Relaxed point defects in Sn3SiO5 (Cc)

Each is one defect in a periodic cell, named by the atoms that it adds and removes. Nearby atoms may have rearranged, and its site needn't be the most stable one. Unless it was free, the lattice is the bulk crystal's, which may come from another functional.

One interstitial Sn atom (O40Si8Sn25, charge +1, atomic moments summing to 0.6 μB), loosely relaxed in r2SCAN:
73
Lattice="-7.7014 -7.6602 0.002 7.7014 -7.6602 -0.002 7.6622 0 9.9727" pbc="T T T"
Si -0.568 -11.052 0.042
Sn -3.727 -3.879 0.122
Sn 7.589 -7.444 0.163
Si 3.498 -7.193 0.2
Si -4.336 -7.313 0.302
O 0.732 -11.926 0.422
Si -0.363 -3.273 0.377
O -0.449 -9.526 0.647
O 2.243 -8.156 0.68
O -3.018 -8.138 0.712
O 3.151 -5.644 0.708
O -1.91 -11.715 0.783
O -5.707 -8.037 0.905
O 4.893 -7.649 0.899
O -1.615 -4.241 0.89
O 1.085 -3.717 0.994
O -0.675 -1.757 0.966
O -4.229 -5.818 1.051
O 0.262 -6.502 1.569
O 3.807 -10.313 1.801
O 3.579 -2.815 1.839
O 7.341 -6.354 1.941
Sn -2.362 -9.286 2.331
Sn 0.984 -12.41 2.435
Sn -1.509 -5.798 2.381
Sn 1.773 -5.271 2.406
Sn 1.965 -9.383 2.477
Sn 5.354 -9.023 2.507
Sn 5.499 -5.512 2.507
Sn 1.806 -1.888 2.493
Sn 3.34 -13.793 3.33
O 3.293 -8.11 3.585
O -0.446 -4.432 3.561
O 7.011 -4.32 3.73
O 3.571 -0.703 3.796
Sn 3.883 -11.332 5.045
Sn -0.169 -7.766 5.048
Sn 7.833 -7.626 4.957
Sn 3.779 -3.966 5.13
Si 7.217 -11.963 5.189
Si 3.297 -8.001 5.225
Si 7.183 -4.299 5.379
Si 11.215 -8.275 5.451
O 5.94 -10.991 5.652
O 4.642 -7.259 5.725
O 0.864 -11.244 5.82
O 1.926 -7.237 5.767
O -0.808 -5.817 5.775
O 0.925 -3.77 5.786
O 3.248 -9.518 5.872
O 9.94 -7.29 5.857
O 7.16 -5.852 5.909
O -2.775 -7.722 6.027
O 5.849 -3.535 6.006
O 3.186 -2.108 6.025
O 3.826 -12.603 6.707
O 7.641 -8.826 6.652
O -0.252 -8.773 6.867
O 3.534 -4.962 6.92
Sn 9.106 -10.184 7.425
Sn 5.788 -9.566 7.35
Sn 5.437 -13.823 7.463
Sn 1.382 -10.022 7.472
Sn 5.166 -6.263 7.487
Sn 1.758 -5.937 7.538
Sn 9.764 -5.859 7.484
Sn 5.728 -2.086 7.642
O 6.924 -11.006 8.396
O 11.173 -7.135 8.545
O 3.224 -7.092 8.663
O 7.301 -3.224 8.719
Sn 7.924 -7.704 9.803
Sn 3.703 -11.325 9.923

O in place of one Si atom (O41Si7Sn24, charge -2), loosely relaxed in r2SCAN:
72
Lattice="-7.7014 -7.6602 0.002 7.7014 -7.6602 -0.002 7.6622 0 9.9727" pbc="T T T"
Sn -3.746 -11.347 0.104
Sn -6.728 -7.089 0.082
Si -0.636 -3.563 0.198
Si -0.444 -10.933 0.319
Sn -0.684 -7.42 0.32
Si 3.477 -6.968 0.337
O -1.112 -2.058 0.508
O -1.888 -4.582 0.674
O -1.626 -11.972 0.835
O 1.031 -11.411 0.822
O -5.797 -8.656 0.802
O 2.185 -7.851 0.808
O 4.929 -7.486 0.825
O 0.755 -4.045 0.843
O 3.271 -5.45 0.907
O -0.835 -9.481 0.983
O -2.535 -7.449 1.46
O 3.316 -12.864 1.577
O 3.848 -10.125 1.597
O 3.827 -2.643 1.853
O 0.524 -13.872 2.042
Sn 5.542 -9.007 2.138
O -0.28 -6.473 2.134
Sn 2.132 -9.193 2.356
Sn 6.138 -5.713 2.467
Sn -2.372 -5.629 2.49
Sn 1.209 -5.093 2.589
Sn 1.95 -1.852 2.567
Sn 1.649 -12.263 2.651
Sn -2.374 -9.125 2.728
O 3.437 -8.06 3.516
O -0.607 -4.208 3.526
O -0.331 -11.894 3.687
O -4.333 -8.142 3.683
Sn 3.98 -3.907 4.819
Sn 3.728 -11.823 4.876
Sn -0.048 -7.939 4.987
Sn 7.632 -7.826 4.953
Si 7.117 -12.02 5.142
Si 3.387 -8.3 5.118
Si 11.069 -8.249 5.312
Si 7.25 -4.357 5.328
O 3.265 -9.908 5.456
O -0.594 -5.953 5.557
O 5.717 -11.323 5.738
O 2.027 -7.548 5.699
O 7.001 -5.932 5.722
O 8.408 -11.304 5.8
O 5.928 -3.512 5.84
O 3.267 -2.163 5.754
O 4.742 -7.771 5.853
O 9.711 -7.482 5.904
O 0.92 -11.487 5.993
O -2.978 -7.619 5.951
O 3.616 -5.082 6.485
O 3.517 -12.766 6.665
O 7.336 -8.853 6.745
O -0.227 -8.88 6.901
Sn 1.772 -5.887 7.174
Sn 8.949 -10.112 7.437
Sn 5.551 -9.79 7.352
Sn 5.083 -6.32 7.395
Sn 5.204 -13.904 7.463
Sn 9.499 -6.042 7.528
Sn 1.307 -10.19 7.608
Sn 5.702 -2.163 7.593
O 3.14 -7.211 8.196
O 7.172 -3.543 8.518
O 11.133 -6.941 8.649
O 7.165 -10.826 8.662
O 2.961 -6.347 9.409
Sn 3.698 -3.947 9.965

O in place of one Si atom (O41Si7Sn24, charge -4), loosely relaxed in r2SCAN:
72
Lattice="-7.7014 -7.6602 0.002 7.7014 -7.6602 -0.002 7.6622 0 9.9727" pbc="T T T"
Sn 7.557 -7.656 0.097
Sn -3.792 -3.894 0.115
Si -0.35 -11.105 0.34
Sn -0.346 -7.503 0.317
Si 3.427 -7.118 0.257
Si -0.5 -3.426 0.346
O 0.974 -11.919 0.784
O -1.766 -11.836 0.825
O 2.146 -8.004 0.779
O 4.828 -7.728 0.8
O 3.296 -5.569 0.791
O -1.752 -4.378 0.841
O 0.938 -3.913 0.887
O -0.802 -1.902 0.914
O -0.431 -9.604 1.02
O -6.017 -7.772 1.195
O -4.176 -5.451 1.331
O -2.234 -7.64 1.366
O -3.974 -10.141 1.535
O 3.796 -10.218 1.725
O 7.218 -6.557 1.8
O 0.002 -6.458 2.066
Sn 1.639 -13.462 2.24
Sn 1.989 -9.358 2.393
Sn 5.328 -8.968 2.464
Sn -2.326 -5.823 2.487
Sn 1.985 -1.696 2.493
Sn -2.274 -9.323 2.571
Sn 5.678 -5.472 2.57
Sn 1.367 -5.03 2.632
O 3.349 -8.129 3.531
O -0.601 -11.947 3.61
O -4.249 -8.192 3.687
O -0.306 -4.144 3.711
Sn 2.973 -11.577 4.849
Sn 7.786 -7.78 4.932
Sn -0.131 -7.742 4.918
Sn 3.865 -3.866 5.063
Si 3.211 -7.99 5.155
Si 7.264 -4.391 5.209
Si 7.291 -11.93 5.303
Si 11.129 -8.135 5.315
O 1.876 -7.026 5.403
O 1.009 -11.485 5.723
O 2.857 -9.522 5.71
O 7.173 -5.953 5.699
O 4.594 -7.451 5.783
O 9.776 -7.333 5.85
O -0.556 -5.859 5.785
O 5.976 -11.199 5.938
O -2.923 -7.441 5.878
O 6.017 -3.56 5.94
O 3.263 -2 5.914
O 0.985 -3.751 6.014
O 3.409 -12.607 6.642
O 7.551 -8.83 6.748
O 0.006 -8.825 6.758
O 3.53 -4.999 6.781
Sn 5.148 -13.652 7.343
Sn 1.629 -5.819 7.356
Sn 9.161 -10.007 7.541
Sn 5.793 -9.799 7.459
Sn 5.079 -6.311 7.501
Sn 1.729 -9.788 7.561
Sn 9.466 -5.947 7.555
Sn 5.946 -2.1 7.558
O 2.519 -7.746 7.773
O 11.068 -7.041 8.576
O 7.245 -10.894 8.681
O 3.625 -7.356 8.656
O 7.169 -3.348 8.693
Sn 3.872 -11.431 9.898

O in place of one Si atom (O41Si7Sn24, charge -3, atomic moments summing to 0.8 μB), loosely relaxed in r2SCAN:
72
Lattice="-7.7014 -7.6602 0.002 7.7014 -7.6602 -0.002 7.6622 0 9.9727" pbc="T T T"
Sn 7.609 -7.558 0.089
Sn -3.83 -3.936 0.149
Sn -0.278 -7.65 0.211
Si -0.321 -11.174 0.333
Si 3.339 -7.09 0.296
Si -0.476 -3.332 0.317
O 1.008 -12.001 0.776
O -1.747 -11.884 0.83
O 2.063 -7.993 0.825
O 3.121 -5.535 0.82
O -1.72 -4.288 0.846
O -0.824 -1.806 0.826
O 4.756 -7.628 0.853
O 0.958 -3.769 0.905
O -0.375 -9.674 1.025
O -5.971 -7.714 1.202
O -2.155 -7.651 1.361
O -3.96 -10.121 1.547
O -4.008 -5.404 1.544
O 3.775 -10.166 1.652
O -0.012 -6.345 1.84
O 7.232 -6.598 1.867
Sn 1.66 -13.479 2.33
Sn 1.982 -9.404 2.427
Sn 5.316 -8.93 2.428
Sn -2.05 -5.783 2.352
Sn 1.418 -5.018 2.539
Sn 2 -1.656 2.496
Sn -2.267 -9.314 2.6
Sn 5.697 -5.478 2.588
O 3.339 -8.148 3.545
O -0.576 -11.949 3.609
O -4.227 -8.167 3.683
O -0.544 -4.377 3.652
Sn 3.009 -11.579 4.911
Sn 7.758 -7.797 4.939
Sn -0.118 -7.739 4.965
Sn 3.9 -3.854 5.031
Si 3.222 -8.004 5.168
Si 7.278 -4.393 5.21
Si 7.201 -11.998 5.277
Si 11.12 -8.128 5.314
O 1.892 -7.035 5.427
O 1.019 -11.495 5.742
O 2.862 -9.528 5.743
O 7.161 -5.954 5.702
O 4.607 -7.479 5.799
O 9.756 -7.343 5.847
O 0.917 -3.719 5.824
O 5.912 -11.241 5.933
O -2.942 -7.43 5.896
O -0.565 -5.892 5.864
O 6.024 -3.549 5.921
O 3.266 -2.004 5.89
O 3.378 -12.61 6.707
O 7.531 -8.861 6.749
O 3.567 -4.995 6.741
O 0 -8.821 6.773
Sn 1.661 -5.794 7.332
Sn 5.098 -13.69 7.416
Sn 9.14 -10.094 7.451
Sn 5.783 -9.836 7.471
Sn 5.099 -6.308 7.492
Sn 9.407 -5.957 7.548
Sn 5.936 -2.111 7.546
Sn 1.732 -9.776 7.593
O 2.488 -7.715 7.843
O 11.002 -7.035 8.619
O 7.246 -10.956 8.677
O 3.647 -7.337 8.666
O 7.196 -3.333 8.667
Sn 3.877 -11.42 9.919

O in place of one Sn atom (O41Si8Sn23, charge +2), loosely relaxed in r2SCAN:
72
Lattice="-7.7014 -7.6602 0.002 7.7014 -7.6602 -0.002 7.6622 0 9.9727" pbc="T T T"
Si -0.411 -10.852 0.239
Si -4.344 -7.036 0.231
Si -0.358 -3.272 0.23
Si 3.495 -7.03 0.372
O 3.556 -5.393 0.615
O -0.585 -9.28 0.679
O -4.536 -5.477 0.719
O -1.755 -4.059 0.659
O -0.567 -1.703 0.656
O -1.763 -11.667 0.792
O -5.688 -7.869 0.759
O 0.935 -11.473 0.873
O -2.949 -7.571 0.863
O 0.966 -3.868 0.939
O 2.128 -7.657 1.073
O 4.834 -7.587 1.135
O 3.626 -2.467 1.544
O 3.615 -10.237 1.607
O -0.291 -6.398 1.738
O 7.462 -6.425 1.699
Sn 1.355 -12.849 2.399
Sn 5.306 -9.221 2.428
Sn -2.441 -8.918 2.375
Sn 5.653 -5.568 2.4
Sn -2.027 -5.422 2.356
Sn 1.83 -1.647 2.381
Sn 1.94 -9.325 2.492
Sn 1.3 -5.199 2.527
O -4.38 -8.173 3.521
O 7.245 -4.475 3.586
O -0.493 -4.409 3.629
O 3.513 -8.566 3.872
Sn 3.974 -3.873 4.924
Sn 3.526 -12.206 5.027
Sn 7.399 -8.128 4.953
Sn 0.156 -7.725 4.953
Si 10.952 -8.145 5.151
Si 7.172 -4.677 5.197
Si 7.251 -12.047 5.278
Si 3.294 -8.485 5.484
O 6.706 -6.197 5.587
O 3.9 -14.385 5.701
O 9.418 -8.298 5.693
O 4.131 -1.751 5.748
O 5.805 -11.397 5.837
O 8.535 -11.191 5.776
O 2.108 -7.398 5.846
O -0.338 -5.923 5.84
O 8.634 -4.357 5.847
O 6.015 -3.679 5.841
O 2.758 -9.962 6
O 4.683 -8.263 6.323
O 3.79 -5.206 6.52
O -0.07 -9.08 6.626
O 7.132 -8.938 6.895
Sn 1.213 -10.566 7.146
O 3.688 -12.158 7.311
Sn 5.705 -2.114 7.34
Sn 9.01 -9.871 7.354
Sn 5.3 -6.433 7.449
Sn 1.955 -5.83 7.402
Sn 5.582 -10.147 7.477
Sn 4.872 -14.159 7.595
O 10.31 -4.102 8.23
O 7.204 -10.976 8.576
O 3.329 -7.1 8.573
O 7.501 -3.334 8.554
O 11.111 -7.341 8.761
Sn 11.433 -11.316 9.818
Sn 7.637 -15.13 9.882
Sn 4.008 -11.223 9.912
Sn 7.816 -7.405 9.916

O in place of one Sn atom (O41Si8Sn23, charge -2), relaxed in r2SCAN:
72
Lattice="-7.7014 -7.6602 0.002 7.7014 -7.6602 -0.002 7.6622 0 9.9727" pbc="T T T"
Sn 3.2 -11.406 0.001
Sn -7.512 -7.531 0.018
Sn -0.082 -7.464 0.028
Sn 3.81 -3.813 0.069
Si -0.357 -10.892 0.19
Si -4.234 -7.092 0.229
Si 3.329 -7.195 0.299
Si -0.359 -3.303 0.264
O 1.152 -11.182 0.699
O -0.72 -9.378 0.747
O -5.514 -8.067 0.654
O -0.336 -1.729 0.725
O -1.522 -11.891 0.796
O 1.97 -8.016 0.794
O 4.689 -7.908 0.79
O -2.844 -7.701 0.808
O -4.435 -5.61 0.836
O 1.022 -4.011 0.766
O 3.235 -5.674 0.926
O -1.69 -4.012 0.883
O 3.77 -2.619 1.728
O 3.479 -10.377 1.786
O -0.217 -6.435 1.819
O 7.672 -6.738 1.984
Sn 1.687 -9.538 2.434
Sn 5.096 -9.148 2.406
Sn -2.375 -9.025 2.402
Sn -2.022 -5.407 2.41
Sn 1.388 -5.163 2.489
Sn 1.878 -1.499 2.531
Sn 6.034 -5.406 2.565
O 8.787 -6.965 2.934
O -0.443 -11.768 3.626
O -4.253 -8.165 3.625
O 3.387 -8.247 3.605
O -0.51 -4.339 3.641
Sn 7.456 -7.781 4.834
Sn 3.956 -3.842 4.897
Sn 3.66 -11.607 4.985
Sn -0.073 -7.701 5.032
Si 3.363 -8.172 5.23
Si 7.276 -4.263 5.232
Si 7.167 -11.957 5.27
Si 11.096 -8.168 5.252
O 7.017 -5.843 5.628
O 8.528 -11.285 5.836
O 5.794 -11.16 5.786
O 3.129 -9.702 5.82
O 9.709 -7.429 5.781
O 2.059 -7.286 5.772
O 3.282 -2.069 5.773
O 0.96 -11.406 5.903
O 4.753 -7.602 5.85
O -2.96 -7.52 5.885
O -0.653 -5.833 5.863
O 5.965 -3.442 5.866
O 3.722 -4.997 6.612
O 3.547 -12.688 6.759
O -0.16 -8.811 6.821
O 7.358 -8.749 6.782
Sn 9.022 -9.934 7.362
Sn 5.314 -6.223 7.364
Sn 9.484 -6.031 7.417
Sn 1.971 -5.839 7.411
Sn 5.166 -13.895 7.488
Sn 1.445 -10.08 7.473
Sn 5.659 -9.762 7.474
Sn 5.772 -2.117 7.569
O 7.21 -10.903 8.529
O 10.982 -7.081 8.627
O 3.424 -7.024 8.55
O 7.236 -3.323 8.587

O in place of one Sn atom (O41Si8Sn23, charge -4), loosely relaxed in r2SCAN:
72
Lattice="-7.7014 -7.6602 0.002 7.7014 -7.6602 -0.002 7.6622 0 9.9727" pbc="T T T"
Si 3.341 -7.162 0.052
Sn 3.158 -11.379 0.179
Si -0.374 -10.937 0.207
Sn 7.683 -7.479 0.222
Si -4.275 -7.117 0.33
Si -0.359 -3.27 0.374
O 1.913 -7.802 0.456
O -1.645 -11.877 0.691
O 4.585 -7.987 0.669
O 3.371 -5.62 0.657
O -0.698 -9.436 0.774
O -5.598 -7.978 0.84
O -2.902 -7.825 0.8
O 1.041 -3.999 0.813
O 1.016 -11.447 0.888
O -4.308 -5.614 0.922
O -1.686 -3.994 0.981
O -0.235 -1.747 0.951
O -0.216 -6.46 1.641
O 3.771 -2.687 1.668
O 3.328 -10.395 1.945
O 7.381 -6.643 2.016
Sn 1.495 -5.425 2.316
Sn -2.369 -9.031 2.411
Sn 1.936 -1.812 2.396
Sn 4.823 -9.041 2.486
Sn 5.83 -5.468 2.526
Sn -1.931 -5.436 2.466
Sn 1.31 -10.52 2.96
O -4.279 -8.204 3.513
O -0.282 -4.431 3.639
O -0.693 -11.742 3.693
O 3.367 -8 3.675
O 2.054 -12.182 3.815
Sn 3.793 -11.657 4.643
Sn 7.691 -7.785 4.725
Sn -0.008 -7.766 4.918
Sn 3.592 -3.92 4.983
Si 11.119 -8.093 5.13
Si 3.297 -8.215 5.268
Si -0.216 -4.365 5.267
Si 7.076 -4.365 5.296
O 6.943 -5.985 5.547
O 2.953 -9.79 5.617
O 9.739 -7.306 5.622
O -2.933 -7.401 5.702
O -0.297 -5.902 5.848
O 1.208 -3.719 5.798
O 3.274 -1.95 5.763
O 6.247 -11.223 5.93
O 1.99 -7.397 5.9
O 4.668 -7.745 6.012
O 5.745 -3.636 5.977
O 8.378 -3.862 6.112
O 3.505 -12.623 6.537
O 7.555 -8.795 6.597
O -0.258 -8.898 6.676
O 3.519 -5.089 6.702
Sn 9.474 -5.889 7.245
Sn 5.128 -13.764 7.324
Sn 1.425 -10.041 7.367
Sn 9.213 -9.88 7.365
Sn 5.857 -9.802 7.366
Sn 5.136 -6.269 7.434
Sn 1.771 -5.946 7.525
Sn 5.732 -2.149 7.562
O 11.117 -7.045 8.378
O 7.399 -10.888 8.558
O 3.342 -7.069 8.65
O 7.186 -3.204 8.708
Sn 3.93 -11.425 9.885
Sn 7.576 -7.568 9.87

O in place of one Sn atom (O41Si8Sn23, charge +1, atomic moments summing to 0.8 μB), loosely relaxed in r2SCAN:
72
Lattice="-7.7014 -7.6602 0.002 7.7014 -7.6602 -0.002 7.6622 0 9.9727" pbc="T T T"
Sn -3.882 -11.322 0.137
Si -4.326 -7.1 0.163
Si -0.293 -3.253 0.188
Si -0.533 -11 0.294
Si 3.396 -7.132 0.422
O -4.462 -5.53 0.64
O -1.66 -4.097 0.608
O -0.59 -1.707 0.637
O -5.668 -7.909 0.737
O 0.855 -11.617 0.838
O -0.702 -9.44 0.813
O -2.957 -7.708 0.779
O 3.248 -5.532 0.846
O -1.858 -11.846 0.87
O 1.046 -3.815 0.907
O 2.08 -7.924 1.051
O 4.791 -7.652 1.091
O 3.695 -10.356 1.637
O 7.464 -6.528 1.738
O -0.209 -6.405 1.67
O 3.615 -2.542 1.831
Sn -1.949 -5.447 2.321
Sn 1.363 -12.913 2.388
Sn 5.338 -9.223 2.423
Sn -2.458 -8.904 2.423
Sn 1.965 -9.526 2.529
Sn 5.674 -5.674 2.485
Sn 1.391 -5.213 2.474
Sn 1.803 -1.589 2.471
O -4.447 -8.079 3.567
O 7.224 -4.529 3.567
O -0.527 -4.386 3.58
O 3.466 -8.561 3.789
Sn 0.219 -7.701 4.864
Sn 3.67 -12.179 5.046
Sn 7.305 -7.999 5.006
Sn 3.991 -3.805 4.959
Si 7.215 -12.071 5.228
Si 10.917 -8.103 5.196
Si 7.241 -4.56 5.193
Si 3.372 -8.295 5.399
O 3.895 -14.357 5.744
O 1.013 -11.733 5.668
O 9.388 -8.286 5.741
O 2.142 -7.241 5.729
O -0.404 -5.962 5.748
O 5.771 -11.461 5.821
O 8.5 -11.238 5.759
O 6.9 -6.044 5.775
O 6.06 -3.566 5.8
O 4.105 -1.719 5.763
O 4.786 -7.805 5.996
O 2.96 -9.737 6.115
O 0.013 -8.973 6.605
O 3.793 -5.027 6.629
O 7.094 -8.97 6.855
Sn 1.341 -10.433 7.104
O 3.69 -12.159 7.287
Sn 8.957 -9.881 7.319
Sn 5.799 -2.038 7.327
Sn 1.953 -5.798 7.39
Sn 5.519 -10.163 7.534
Sn 5.303 -6.34 7.453
Sn 4.842 -14.123 7.658
O 10.198 -4.223 8.079
O 3.303 -7.154 8.5
O 7.583 -3.246 8.509
O 7.088 -11.038 8.631
O 11.033 -7.268 8.787
Sn 3.846 -3.698 9.803
Sn 7.657 -15.139 9.885
Sn 7.758 -7.609 9.946

O in place of one Sn atom (O41Si8Sn23, charge -1, atomic moments summing to 0.8 μB), relaxed in r2SCAN:
72
Lattice="-7.7014 -7.6602 0.002 7.7014 -7.6602 -0.002 7.6622 0 9.9727" pbc="T T T"
Sn 3.31 -11.388 0.038
Sn -7.542 -7.571 0.032
Sn -0.054 -7.486 0.02
Sn 3.796 -3.81 0.027
Si -0.314 -10.859 0.201
Si 3.334 -7.193 0.282
Si -4.252 -7.089 0.267
Si -0.377 -3.299 0.291
O 1.21 -11.114 0.707
O -5.542 -8.053 0.719
O -1.479 -11.872 0.784
O -0.699 -9.362 0.791
O 1.991 -8.021 0.801
O 4.71 -7.872 0.789
O -2.86 -7.715 0.821
O 1.025 -3.973 0.791
O -0.398 -1.733 0.805
O 3.229 -5.661 0.883
O -4.434 -5.602 0.872
O -1.697 -4.054 0.874
O 3.76 -2.642 1.718
O 3.58 -10.346 1.838
O -0.207 -6.438 1.793
O 7.643 -6.653 1.961
Sn 1.722 -9.564 2.428
Sn -2.368 -9.017 2.409
Sn -2.015 -5.432 2.419
Sn 5.122 -9.023 2.452
Sn 1.392 -5.191 2.489
Sn 1.929 -1.651 2.492
Sn 5.985 -5.331 2.551
O 8.581 -6.983 3.012
O -0.454 -11.752 3.636
O -4.297 -8.18 3.569
O 3.434 -8.209 3.615
O -0.492 -4.349 3.631
Sn 7.543 -7.717 4.858
Sn 3.928 -3.864 4.926
Sn 3.654 -11.624 4.986
Sn -0.03 -7.727 4.989
Si 3.384 -8.166 5.241
Si 11.046 -8.16 5.194
Si 7.273 -4.271 5.237
Si 7.181 -11.997 5.262
O 7.04 -5.868 5.614
O 9.641 -7.397 5.684
O 3.224 -2.053 5.737
O 5.811 -11.2 5.787
O 3.148 -9.705 5.806
O -3.033 -7.489 5.833
O 2.067 -7.296 5.778
O -0.647 -5.88 5.83
O 0.956 -11.425 5.918
O 4.767 -7.595 5.878
O 0.848 -3.694 5.854
O 5.952 -3.488 5.895
O 7.391 -8.794 6.639
O 3.674 -4.994 6.654
O 3.534 -12.684 6.774
O -0.154 -8.826 6.783
Sn 9.066 -9.968 7.341
Sn 5.672 -9.77 7.43
Sn 5.249 -6.226 7.426
Sn 9.477 -6.008 7.426
Sn 1.915 -5.858 7.422
Sn 5.155 -13.929 7.455
Sn 1.453 -10.068 7.463
Sn 5.779 -2.108 7.559
O 7.248 -10.84 8.537
O 10.972 -7.099 8.609
O 3.399 -7.024 8.585
O 7.242 -3.271 8.614

Si in place of one O atom (O39Si9Sn24, charge +2), loosely relaxed in r2SCAN:
72
Lattice="-7.7014 -7.6602 0.002 7.7014 -7.6602 -0.002 7.6622 0 9.9727" pbc="T T T"
Si 3.339 -7.373 0.232
Si -4.321 -7.159 0.205
Sn 3.847 -3.982 0.175
Si -0.554 -11.05 0.272
Si -0.314 -3.314 0.258
O -5.651 -8.015 0.737
O -4.545 -5.596 0.71
O -1.867 -11.985 0.767
O 0.847 -11.597 0.85
O 1.967 -8.128 0.762
O 4.731 -7.99 0.771
O 3.205 -5.805 0.766
O -1.672 -4.125 0.776
O 1.062 -3.974 0.827
O -0.472 -1.781 0.834
O -0.833 -9.54 0.874
O -2.94 -7.722 0.855
O 3.658 -2.669 1.646
O -0.239 -6.512 1.724
O 7.577 -6.515 1.738
O 3.59 -10.41 1.797
Sn 1.488 -12.883 2.382
Sn -2.445 -9.057 2.441
Sn 1.42 -5.352 2.447
Sn 1.839 -1.748 2.44
Sn 1.805 -9.433 2.461
Sn 5.16 -9.105 2.476
Sn 5.798 -5.731 2.543
Sn -1.948 -5.506 2.471
O 3.301 -8.095 3.462
O 7.1 -4.437 3.581
O 3.293 -0.565 3.616
O -0.397 -4.53 3.691
Sn 3.998 -11.27 5.019
Sn 7.749 -7.731 4.975
Sn -0.064 -7.638 4.99
Sn 3.787 -3.876 5.037
Si 3.279 -7.919 5.095
Si 11.048 -8.118 5.243
Si 7.204 -4.382 5.21
Si 7.295 -12.011 5.319
O 0.901 -11.363 5.643
O 1.975 -7.037 5.627
O 6.072 -10.978 5.743
O 2.989 -9.445 5.676
O 4.672 -7.351 5.669
O -2.967 -7.452 5.781
O 9.771 -7.216 5.802
O 7.135 -5.903 5.831
O 5.919 -3.528 5.845
O 1.034 -3.84 5.884
O 3.187 -1.979 5.887
O -0.724 -5.844 5.997
O 7.693 -8.837 6.741
O 0.006 -8.835 6.763
O 3.628 -4.918 6.825
Sn 1.495 -10.174 7.151
Sn 9.245 -10.12 7.447
Sn 5.189 -6.299 7.416
Sn 5.231 -14.109 7.5
Sn 5.874 -9.651 7.496
Sn 1.842 -5.845 7.484
Sn 5.893 -2.146 7.494
Si 3.468 -11.834 7.61
Sn 9.34 -6.235 7.701
O 3.339 -7.165 8.535
O 7.09 -10.976 8.613
O 11.006 -7.371 8.558
O 7.418 -3.233 8.573
Sn 11.56 -11.382 9.948
Sn 7.421 -7.649 9.95
Sn 7.643 -15.242 9.955

Si in place of one O atom (O39Si9Sn24, charge +4), loosely relaxed in r2SCAN:
72
Lattice="-7.7014 -7.6602 0.002 7.7014 -7.6602 -0.002 7.6622 0 9.9727" pbc="T T T"
Si -0.708 -10.928 0.146
Sn 3.958 -11.199 0.189
Si 3.467 -7.301 0.245
Sn 3.565 -3.829 0.248
Si -0.176 -3.305 0.22
Si -4.307 -6.99 0.378
O -2.015 -11.781 0.736
O 0.685 -11.519 0.717
O -0.888 -9.368 0.664
O -1.557 -4.127 0.693
O 2.113 -8.094 0.798
O 4.797 -8.022 0.813
O 3.352 -5.758 0.822
O -4.515 -5.401 0.793
O 1.218 -4.002 0.784
O -0.319 -1.795 0.84
O -5.635 -7.805 0.95
O -2.914 -7.481 1.065
O -0.169 -6.538 1.68
O 7.458 -6.421 1.7
O 3.62 -2.516 1.733
Sn 1.222 -12.707 2.296
O 3.76 -10.47 2.295
Sn -1.875 -5.53 2.334
Sn 5.643 -5.576 2.436
Sn -2.407 -9.001 2.467
Sn 1.467 -5.393 2.523
Sn 1.89 -9.246 2.578
Sn 5.356 -8.922 2.61
Sn 1.864 -1.611 2.594
O 7.088 -4.401 3.538
O 3.464 -8.032 3.607
O -0.27 -4.548 3.563
O 3.37 -0.55 3.746
Sn 3.521 -11.781 4.208
Sn 7.694 -7.779 4.96
Sn 0.052 -7.653 4.966
Sn 3.759 -3.881 5.069
Si 7.312 -12.001 5.182
Si 3.29 -8.255 5.225
Si 7.06 -4.465 5.178
O 2.758 -9.82 5.307
O 5.962 -11.106 5.448
Si 11.111 -8.164 5.378
O 6.709 -6.009 5.655
O 0.817 -11.731 5.751
O 2.089 -7.31 5.845
O 0.961 -3.68 5.806
O 5.874 -3.5 5.797
O 4.754 -15.063 5.895
O 9.74 -7.354 5.93
O -0.616 -5.839 5.894
O 3.34 -2.026 6.008
O 4.677 -8.098 6.105
O -0.056 -8.951 6.627
O 7.322 -8.84 6.748
O 3.766 -5.117 6.78
Sn 1.397 -10.314 7.04
Sn 5.611 -9.919 7.065
Sn 5.434 -13.886 7.438
Sn 8.976 -10.132 7.499
Sn 5.299 -6.391 7.48
Sn 5.83 -2.126 7.472
Sn 1.974 -5.922 7.56
Si 3.583 -11.458 7.698
Sn 9.528 -6.166 7.663
O 6.946 -10.905 8.466
O 7.534 -3.217 8.534
O 11.101 -7.237 8.582
O 3.382 -7.108 8.713
Sn 7.698 -7.626 9.906
Sn 7.719 -15.248 9.964
